Relaxed surfaces of Ba2WO5 (P4mm)

Miller indices refer to the conventional cell with roughly a = 5.8 Å, c = 4.2 Å. A slab's termination, or an adsorbate's site, needn't be the most stable one. Unless it was free, the lattice is the bulk crystal's, which may come from another functional.

A (101) slab (16 Ba, 40 O and 8 W atoms), relaxed in r2SCAN with the first 24 atoms held:
64
Lattice="7.1939 0 0 0 12.0637 0 0 0 28.9482" pbc="T T F"
Ba 0.629 0 12.831
W 4.204 0 12.798
Ba 0.629 6.032 12.831
W 4.204 6.032 12.798
O 2.967 1.336 13.345
O 2.967 4.696 13.345
O 2.967 7.368 13.345
O 2.967 10.728 13.345
O 5.197 0 14.326
O 5.197 6.032 14.326
Ba 5.294 3.016 14.474
Ba 5.294 9.048 14.474
O 0.149 1.336 15.176
O 0.149 4.696 15.176
O 0.149 7.368 15.176
O 0.149 10.728 15.176
Ba 2.765 0 16.118
W 6.34 0 16.085
Ba 2.765 6.032 16.118
W 6.34 6.032 16.085
O 5.103 1.336 16.632
O 5.103 4.696 16.632
O 5.103 7.368 16.632
O 5.103 10.728 16.632
Ba 1.946 9.048 7.488
O 0.777 6.929 8.382
O 0.777 11.167 8.382
O 3.093 1.288 8.617
O 3.093 4.744 8.617
O 3.294 7.501 8.872
O 3.294 10.594 8.872
W 2.119 0.003 9.346
W 2.119 6.029 9.346
Ba 5.616 0.072 9.538
Ba 5.616 5.96 9.538
O 0.798 0.969 10.246
O 0.798 5.063 10.246
O 2.882 6.274 11.04
O 2.882 11.822 11.04
Ba 2.968 3.016 11.228
Ba 3.456 9.048 11.222
O 5.039 1.34 11.733
O 5.039 4.692 11.733
O 5.336 7.309 11.865
O 5.336 10.787 11.865
O 0.15 0.017 17.567
Ba 0.269 3.016 17.628
O 0.15 6.015 17.567
Ba 0.551 9.048 17.986
O 2.259 1.426 18.423
O 2.259 4.606 18.423
O 2.405 7.214 18.455
O 2.405 10.882 18.455
Ba 4.954 6.096 19.291
Ba 4.954 11.999 19.291
W 1.374 0.039 19.477
W 1.374 5.992 19.477
O 0.061 1.415 19.842
O 0.061 4.616 19.842
O 0.072 7.272 19.836
O 0.072 10.824 19.836
Ba 1.916 3.016 20.742
O 2.466 0.297 20.88
O 2.466 5.735 20.88
